Relaxed structures from a DFT study of these cases:
- tetrakis(dimethylamido)titanium adsorbed on a full inhibitor layer of acetylacetone (enol) (bound by Hacac → C5H7O2* + ½ H2; 2.5 per nm²) on bare Ru(0001)
- the reaction [C5H6O2]H* + Ti(NMe2)4 → [C5H6O2]Ti(NMe2)3* + HNMe2 (Ti(NMe2)4 = tetrakis(dimethylamido)titanium) at a full inhibitor layer of acetylacetone (enol) (bound by Hacac → C5H7O2* + ½ H2; 2.5 per nm²) on bare Ru(0001)
- the reaction Ti(NMe2)4 → C8H23N4Ti* + H* (by C-H scission; Ti(NMe2)4 = tetrakis(dimethylamido)titanium) at a full inhibitor layer of acetylacetone (enol) (bound by Hacac → C5H7O2* + ½ H2; 2.5 per nm²) on bare Ru(0001)
- the reaction Ti(NMe2)4 → Ti(NMe2)3* + NMe2* (Ti(NMe2)4 = tetrakis(dimethylamido)titanium) at a full inhibitor layer of acetylacetone (enol) (bound by Hacac → C5H7O2* + ½ H2; 2.5 per nm²) on bare Ru(0001)
- tetrakis(dimethylamido)titanium adsorbed on a full inhibitor layer of acetylacetone (enol) (bound by Hacac → C5H7O2* + ½ H2; 2.5 per nm²), less one molecule per cell, on bare Ru(0001)
- the reaction [C5H6O2]H* + Ti(NMe2)4 → [C5H6O2]Ti(NMe2)3* + HNMe2 (Ti(NMe2)4 = tetrakis(dimethylamido)titanium) at a full inhibitor layer of acetylacetone (enol) (bound by Hacac → C5H7O2* + ½ H2; 2.5 per nm²), less one molecule per cell, on bare Ru(0001)
- the reaction Ti(NMe2)4 → C8H23N4Ti* + H* (by C-H scission; Ti(NMe2)4 = tetrakis(dimethylamido)titanium) at a full inhibitor layer of acetylacetone (enol) (bound by Hacac → C5H7O2* + ½ H2; 2.5 per nm²), less one molecule per cell, on bare Ru(0001)
- the reaction Ti(NMe2)4 → Ti(NMe2)3* + NMe2* (Ti(NMe2)4 = tetrakis(dimethylamido)titanium) at a full inhibitor layer of acetylacetone (enol) (bound by Hacac → C5H7O2* + ½ H2; 2.5 per nm²), less one molecule per cell, on bare Ru(0001)

They can include metastable forms and reference structures, such as a clean host or a free molecule. Learned potentials proposed many of the starting structures, and made any amorphous part.

A slab (C23H45N4O6Ru100Ti), relaxed in r2SCAN+rVV10 with the first 50 atoms held:
179
Lattice="13.485 0 0 -6.7425 11.6784 0 0 0 27.5" pbc="T T F"
Ru 0 1.557 6
Ru 2.697 1.557 6
Ru 5.394 1.557 6
Ru 8.091 1.557 6
Ru 10.788 1.557 6
Ru -1.349 3.893 6
Ru 1.348 3.893 6
Ru 4.045 3.893 6
Ru 6.742 3.893 6
Ru 9.439 3.893 6
Ru -2.697 6.229 6
Ru 0 6.229 6
Ru 2.697 6.229 6
Ru 5.394 6.229 6
Ru 8.091 6.229 6
Ru -4.046 8.564 6
Ru -1.349 8.564 6
Ru 1.348 8.564 6
Ru 4.045 8.564 6
Ru 6.742 8.564 6
Ru -5.394 10.9 6
Ru -2.697 10.9 6
Ru 0 10.9 6
Ru 2.697 10.9 6
Ru 5.394 10.9 6
Ru 1.348 0.779 8.126
Ru 4.045 0.779 8.126
Ru 6.742 0.779 8.126
Ru 9.439 0.779 8.126
Ru 12.136 0.779 8.126
Ru 0 3.114 8.126
Ru 2.697 3.114 8.126
Ru 5.394 3.114 8.126
Ru 8.091 3.114 8.126
Ru 10.788 3.114 8.126
Ru -1.349 5.45 8.126
Ru 1.348 5.45 8.126
Ru 4.045 5.45 8.126
Ru 6.742 5.45 8.126
Ru 9.439 5.45 8.126
Ru -2.697 7.786 8.126
Ru 0 7.786 8.126
Ru 2.697 7.786 8.126
Ru 5.394 7.786 8.126
Ru 8.091 7.786 8.126
Ru -4.046 10.121 8.126
Ru -1.349 10.121 8.126
Ru 1.348 10.121 8.126
Ru 4.045 10.121 8.126
Ru 6.742 10.121 8.126
Ru 5.391 1.562 10.241
Ru 1.353 3.895 10.239
Ru 4.04 3.896 10.244
Ru 6.746 3.894 10.247
Ru -2.707 6.231 10.248
Ru 2.708 6.221 10.248
Ru 5.393 6.224 10.241
Ru -1.354 8.569 10.25
Ru 1.35 8.573 10.248
Ru -2.71 10.9 10.247
Ru 0.006 10.915 10.242
Ru 2.713 10.906 10.225
Ru -0.002 1.557 10.25
Ru 2.693 1.557 10.251
Ru 8.098 1.551 10.263
Ru 10.786 1.553 10.251
Ru -1.346 3.892 10.251
Ru 9.44 3.894 10.253
Ru 0.007 6.22 10.259
Ru 8.089 6.236 10.264
Ru -4.051 8.564 10.255
Ru 4.046 8.557 10.277
Ru 6.743 8.566 10.275
Ru -5.392 10.893 10.256
Ru 5.387 10.906 10.255
Ru 1.344 0.774 12.303
Ru 4.009 0.793 12.283
Ru 6.68 0.785 12.302
Ru 12.175 0.765 12.301
Ru 0.01 3.09 12.286
Ru 2.702 3.073 12.283
Ru 5.371 3.096 12.268
Ru 8.089 3.111 12.321
Ru 10.84 3.103 12.28
Ru -1.338 5.428 12.271
Ru 6.741 5.42 12.277
Ru 9.459 5.428 12.338
Ru -2.674 7.798 12.306
Ru -0.011 7.791 12.253
Ru 2.672 7.812 12.304
Ru 5.39 7.784 12.331
Ru -1.38 10.148 12.271
Ru 1.303 10.106 12.308
Ru 4.081 10.134 12.292
Ru -4.039 10.166 12.301
Ru 6.711 10.154 12.299
Ru 1.298 5.458 12.366
Ru 8.092 7.828 12.36
Ru 9.498 0.806 12.465
Ru 4.086 5.375 12.452
O 6.778 0.671 14.414
C 4.805 5.847 14.437
C -3.843 7.016 14.436
O 2.56 7.578 14.406
O -2.709 7.666 14.358
C 0.766 10.082 14.426
C 1.045 11.48 14.438
C 9.409 1.727 14.459
O 8.314 2.635 14.509
H 6.873 5.153 14.542
C 3.458 5.378 14.537
C 9.675 5.578 14.496
C 0.981 5.779 14.544
C 2.312 6.266 14.456
O 5.039 7.25 14.52
C 9.13 0.328 14.564
H 7.51 2.015 14.58
H 11.034 3.171 14.635
H 4.099 7.633 14.586
C 8.39 7.752 14.595
H -0.275 9.846 14.671
H -2.834 5.216 14.815
H 0.222 6.516 14.806
H 7.512 7.15 14.802
H 3.287 4.387 14.945
H 1.493 9.408 14.869
H 6.664 10.311 14.913
H 3.489 0.103 14.951
H 1.323 0.372 14.951
H 0.833 4.8 14.989
H 8.851 5.073 14.991
H 3.147 11.35 14.977
H 1.839 2.044 15.142
H 4.181 2.313 15.121
C 10.613 2.294 15.15
H 5.671 4.016 15.134
C 5.915 5.078 15.087
H 11.404 1.545 15.205
C -5.151 9.02 15.245
C 1.847 1.059 15.621
C 6.999 9.563 15.65
O -4.115 9.689 15.561
H 6.238 8.787 15.688
N 3.225 0.574 15.829
C 4.189 1.67 16.013
H 5.188 1.252 16.117
H 6.096 5.461 16.1
H 10.331 2.621 16.159
H -1.811 8.136 16.29
H -0.138 8.616 16.545
H 1.297 1.11 16.562
H 7.095 10.068 16.614
H 3.937 2.255 16.894
C -1.141 8.637 16.988
H 0.354 10.861 17.11
H -3.66 7.588 17.215
N -1.561 10.01 17.218
Ti -3.393 10.537 17.28
H 8.098 7.478 17.586
C -0.49 10.79 17.809
H -1.093 8.069 17.929
H 5.917 0.121 18.045
C -4.412 7.824 17.969
H 2.188 1.893 18.09
N -4.429 9.236 18.287
N 3.279 0.188 18.686
H -0.113 10.327 18.733
H 9.296 7.224 18.864
H 7.044 9.185 18.925
C 2.667 1.463 18.966
H 3.407 2.191 19.334
C -5.447 9.505 19.277
H -5.497 10.569 19.507
H 1.901 1.372 19.753
H -2.413 10.372 19.753
C -2.851 11.358 19.907
H 8.23 8.954 20.211
H 4.684 0.357 20.257
H -3.591 11.271 20.715

A slab (C21H38N3O6Ru100Ti), relaxed in r2SCAN+rVV10 with the first 50 atoms held:
169
Lattice="13.485 0 0 -6.7425 11.6784 0 0 0 27.5" pbc="T T F"
Ru 0 1.557 6
Ru 2.697 1.557 6
Ru 5.394 1.557 6
Ru 8.091 1.557 6
Ru 10.788 1.557 6
Ru -1.349 3.893 6
Ru 1.348 3.893 6
Ru 4.045 3.893 6
Ru 6.742 3.893 6
Ru 9.439 3.893 6
Ru -2.697 6.229 6
Ru 0 6.229 6
Ru 2.697 6.229 6
Ru 5.394 6.229 6
Ru 8.091 6.229 6
Ru -4.046 8.564 6
Ru -1.349 8.564 6
Ru 1.348 8.564 6
Ru 4.045 8.564 6
Ru 6.742 8.564 6
Ru -5.394 10.9 6
Ru -2.697 10.9 6
Ru 0 10.9 6
Ru 2.697 10.9 6
Ru 5.394 10.9 6
Ru 1.348 0.779 8.126
Ru 4.045 0.779 8.126
Ru 6.742 0.779 8.126
Ru 9.439 0.779 8.126
Ru 12.136 0.779 8.126
Ru 0 3.114 8.126
Ru 2.697 3.114 8.126
Ru 5.394 3.114 8.126
Ru 8.091 3.114 8.126
Ru 10.788 3.114 8.126
Ru -1.349 5.45 8.126
Ru 1.348 5.45 8.126
Ru 4.045 5.45 8.126
Ru 6.742 5.45 8.126
Ru 9.439 5.45 8.126
Ru -2.697 7.786 8.126
Ru 0 7.786 8.126
Ru 2.697 7.786 8.126
Ru 5.394 7.786 8.126
Ru 8.091 7.786 8.126
Ru -4.046 10.121 8.126
Ru -1.349 10.121 8.126
Ru 1.348 10.121 8.126
Ru 4.045 10.121 8.126
Ru 6.742 10.121 8.126
Ru -1.347 3.898 10.246
Ru 1.356 3.897 10.239
Ru 4.045 3.893 10.241
Ru 6.743 3.889 10.247
Ru 2.708 6.218 10.242
Ru 5.39 6.224 10.236
Ru 1.349 8.571 10.242
Ru 0.008 10.912 10.241
Ru 2.715 10.908 10.227
Ru 0.006 1.55 10.252
Ru 2.688 1.552 10.256
Ru 5.393 1.561 10.254
Ru 8.097 1.551 10.26
Ru 10.79 1.556 10.256
Ru 9.442 3.897 10.257
Ru -2.702 6.233 10.261
Ru 0.006 6.218 10.257
Ru 8.095 6.234 10.257
Ru -4.044 8.563 10.259
Ru -1.355 8.57 10.257
Ru 4.044 8.56 10.267
Ru 6.738 8.566 10.275
Ru -5.391 10.897 10.258
Ru -2.702 10.895 10.253
Ru 5.384 10.904 10.255
Ru 1.329 0.819 12.29
Ru 4.026 0.803 12.291
Ru 6.7 0.777 12.302
Ru 12.167 0.782 12.286
Ru 0.017 3.084 12.286
Ru 2.701 3.076 12.279
Ru 5.373 3.095 12.27
Ru 8.084 3.114 12.315
Ru 10.843 3.114 12.283
Ru -1.331 5.436 12.278
Ru 6.737 5.418 12.267
Ru 9.46 5.432 12.348
Ru -2.648 7.794 12.346
Ru -0.018 7.79 12.256
Ru 2.67 7.806 12.296
Ru 5.363 7.763 12.321
Ru 8.065 7.775 12.336
Ru -4.029 10.138 12.335
Ru -1.352 10.127 12.269
Ru 1.322 10.103 12.301
Ru 4.057 10.127 12.284
Ru 6.7 10.149 12.345
Ru 4.087 5.37 12.447
Ru 1.3 5.453 12.352
Ru 9.502 0.81 12.459
H 6.461 10.658 14.199
H 3.628 0.282 14.404
O 6.836 0.65 14.41
C 9.429 1.803 14.44
C 4.783 5.814 14.443
C 2.296 6.237 14.436
C -4.023 7.022 14.432
O 2.552 7.549 14.396
C 8.146 9.17 14.425
O -4.234 9.926 14.443
C 0.944 10.094 14.431
C 1.14 11.504 14.438
O 8.301 2.666 14.5
H 11.041 3.285 14.547
C 3.436 5.344 14.526
C 9.57 5.595 14.511
C 0.958 5.766 14.513
O 5.019 7.217 14.531
O -2.868 7.716 14.511
C 8.21 7.74 14.484
C 9.204 0.4 14.57
H 7.52 2.014 14.575
H 6.839 5.107 14.562
H 4.072 7.595 14.588
H 0.214 6.524 14.75
H -0.057 9.771 14.714
H 3.261 4.348 14.92
H 8.734 5.05 14.936
H -2.953 5.274 14.901
H 7.349 7.23 14.895
H 1.73 9.482 14.858
C 6.908 9.863 14.89
H 0.786 4.795 14.966
H 3.242 11.455 14.994
C 10.626 2.423 15.097
H 5.621 3.969 15.121
C 5.879 5.03 15.096
H 11.428 1.691 15.189
H 6.12 9.168 15.166
C 3.884 0.586 15.432
H 4.709 1.307 15.389
H 7.183 10.504 15.733
H 2.99 1.094 15.829
Ti -2.756 9.242 15.917
H 10.339 2.797 16.088
H 6.046 5.391 16.119
N -2.511 11.109 16.216
H -1.775 6.482 16.372
N -1.131 8.469 16.657
H -0.096 6.647 16.885
C -1.105 7.061 17.009
H 0.935 8.663 16.992
H 0.04 10.185 16.997
H -3.792 6.711 17.112
N -4.108 8.794 17.202
C -0.011 9.138 17.287
H 5.57 0.394 17.54
H -4.77 10.756 17.544
H 8.059 7.198 17.565
C -2.111 11.502 17.556
C 9.125 7.45 17.675
H 7.523 9.493 17.909
C -4.893 9.752 17.948
H 3.863 0.464 18.012
H -1.394 6.897 18.059
H -1.974 10.633 18.202
H -0.072 9.083 18.386
H -4.106 7.338 18.74
H -4.609 9.769 19.012
